Relaxed structures: Sn(100) on CaF2(110) (fluorite structure)

The metal film is strained to fit the substrate, and the learned potential PET-MAD placed it. DFT then relaxed the substrate's upper half and the film's two nearest planes, with the rest of the film rigid.

The strained film alone (48 Sn atoms), relaxed in r2SCAN+rVV10:
48
Lattice="-7.6596 5.4162 0 -3.8298 -10.8323 0 0 0 30.8338" pbc="T T F"
Sn -4.219 -7.925 15.75
Sn -6.389 -2.979 15.738
Sn -5.764 3.331 15.743
Sn -3.57 -1.606 16.276
Sn -8.674 2.009 16.309
Sn -6.761 -6.117 16.423
Sn -9.316 -4.302 16.441
Sn -8.969 -1.192 16.416
Sn -6.122 0.203 16.438
Sn -3.201 1.541 16.41
Sn -3.88 -4.806 16.454
Sn -0.638 -0.271 16.461
Sn -4.255 -7.908 18.784
Sn -6.359 -3.001 18.773
Sn -5.71 3.293 18.763
Sn -3.603 -1.591 19.25
Sn -8.697 2.017 19.269
Sn -6.805 -6.083 19.378
Sn -3.839 -4.838 19.391
Sn -9.358 -4.283 19.38
Sn -8.913 -1.23 19.357
Sn -0.567 -0.321 19.393
Sn -6.152 0.222 19.38
Sn -3.158 1.516 19.363
Sn -3.875 -8.155 22.304
Sn -6.428 -6.35 22.304
Sn -8.981 -4.545 22.304
Sn -4.194 -4.545 22.304
Sn -6.747 -2.739 22.304
Sn -3.236 -1.837 22.304
Sn -9.3 -0.934 22.304
Sn -5.79 -0.031 22.304
Sn -1.002 -0.031 22.304
Sn -8.343 1.774 22.304
Sn -3.556 1.774 22.304
Sn -6.109 3.58 22.304
Sn -4.513 -7.704 25.238
Sn -7.066 -5.899 25.238
Sn -3.555 -4.996 25.238
Sn -9.619 -4.093 25.238
Sn -6.109 -3.191 25.238
Sn -1.322 -3.191 25.238
Sn -8.662 -1.385 25.238
Sn -3.875 -1.385 25.238
Sn -0.364 -0.483 25.238
Sn -6.428 0.42 25.238
Sn -2.917 1.323 25.238
Sn -5.47 3.128 25.238

The substrate's slab alone (25 Ca and 50 F atoms), relaxed in r2SCAN+rVV10:
75
Lattice="-7.6596 5.4162 0 -3.8298 -10.8323 0 0 0 30.8338" pbc="T T F"
F -9.575 -6.705 5.501
F -5.745 -6.705 5.501
F -9.575 -4.122 5.5
F -5.745 -4.122 5.5
F -1.915 -4.122 5.5
F -9.575 -1.289 5.501
F -5.745 -1.289 5.501
F -1.915 -1.289 5.501
F -5.745 1.294 5.5
F -1.915 1.294 5.5
Ca -3.83 -10.83 5.657
Ca -7.66 -5.414 5.657
Ca -3.83 -5.414 5.657
Ca -7.66 0.002 5.657
Ca -3.83 0.003 5.657
F -3.83 -9.47 7.443
Ca -5.745 -8.123 7.361
F -7.66 -6.774 7.443
F -3.83 -6.774 7.443
F -7.66 -4.054 7.443
F -3.83 -4.054 7.443
Ca -9.575 -2.706 7.361
Ca -5.745 -2.706 7.361
Ca -1.915 -2.706 7.361
F -7.66 -1.358 7.443
F -3.83 -1.358 7.443
F -7.66 1.362 7.443
F -3.83 1.362 7.443
Ca -5.745 2.71 7.361
F -7.66 4.058 7.443
F -5.745 -6.77 9.341
Ca -7.66 -5.416 9.342
Ca -3.83 -5.416 9.342
F -9.575 -4.062 9.341
F -5.745 -4.062 9.341
F -1.915 -4.062 9.341
F -9.575 -1.354 9.341
F -5.745 -1.354 9.341
F -1.915 -1.354 9.341
Ca -7.66 0 9.342
Ca -3.83 0 9.342
Ca 0 0 9.342
F -5.745 1.354 9.341
F -1.915 1.354 9.341
F -5.745 4.062 9.341
F -3.83 -9.472 11.239
F -7.66 -6.776 11.239
F -3.83 -6.776 11.239
F -7.66 -4.056 11.239
F -3.83 -4.056 11.239
F -7.66 -1.36 11.239
F -3.83 -1.36 11.239
F -7.66 1.36 11.239
F -3.83 1.36 11.239
F -7.66 4.056 11.239
Ca -5.745 -8.124 11.321
Ca -9.575 -2.708 11.321
Ca -5.745 -2.708 11.321
Ca -1.915 -2.708 11.321
Ca -5.745 2.708 11.321
Ca -7.66 -5.415 13.025
Ca -3.83 -5.415 13.025
Ca -7.66 0.001 13.025
Ca -3.83 0.001 13.025
Ca 0 0.001 13.025
F -9.575 -6.707 13.18
F -5.745 -6.707 13.18
F -9.575 -4.123 13.18
F -5.745 -4.123 13.18
F -1.915 -4.123 13.18
F -9.575 -1.29 13.18
F -5.745 -1.29 13.18
F -1.915 -1.29 13.18
F -5.745 1.293 13.18
F -1.915 1.293 13.18

The strained film alone (48 Sn atoms), relaxed in r2SCAN+rVV10:
48
Lattice="-7.6596 5.4162 0 -3.8298 -10.8323 0 0 0 30.8338" pbc="T T F"
Sn -4.23 -7.719 15.323
Sn -6.783 -5.914 15.323
Sn -3.888 -4.575 15.325
Sn -9.336 -4.109 15.323
Sn -6.441 -2.77 15.325
Sn -3.591 -1.401 15.323
Sn -8.994 -0.965 15.325
Sn -0.696 -0.062 15.325
Sn -6.145 0.405 15.323
Sn -3.249 1.744 15.325
Sn -8.698 2.21 15.323
Sn -5.802 3.549 15.325
Sn -4.265 -7.701 18.287
Sn -6.818 -5.895 18.287
Sn -3.854 -4.605 18.288
Sn -9.371 -4.09 18.287
Sn -6.408 -2.799 18.288
Sn -3.627 -1.382 18.287
Sn -8.961 -0.994 18.288
Sn -0.663 -0.091 18.288
Sn -6.18 0.423 18.287
Sn -3.216 1.714 18.288
Sn -8.733 2.229 18.287
Sn -5.769 3.519 18.288
Sn -3.898 -7.96 21.287
Sn -6.451 -6.155 21.287
Sn -9.004 -4.35 21.287
Sn -4.217 -4.35 21.287
Sn -6.77 -2.544 21.287
Sn -3.26 -1.641 21.287
Sn -9.324 -0.739 21.287
Sn -5.813 0.164 21.287
Sn -1.026 0.164 21.287
Sn -8.366 1.969 21.287
Sn -3.579 1.969 21.287
Sn -6.132 3.775 21.287
Sn -4.536 -7.509 24.221
Sn -7.09 -5.704 24.221
Sn -3.579 -4.801 24.221
Sn -9.643 -3.898 24.221
Sn -6.132 -2.996 24.221
Sn -1.345 -2.996 24.221
Sn -8.685 -1.19 24.221
Sn -3.898 -1.19 24.221
Sn -0.387 -0.287 24.221
Sn -6.451 0.615 24.221
Sn -2.941 1.518 24.221
Sn -5.494 3.323 24.221
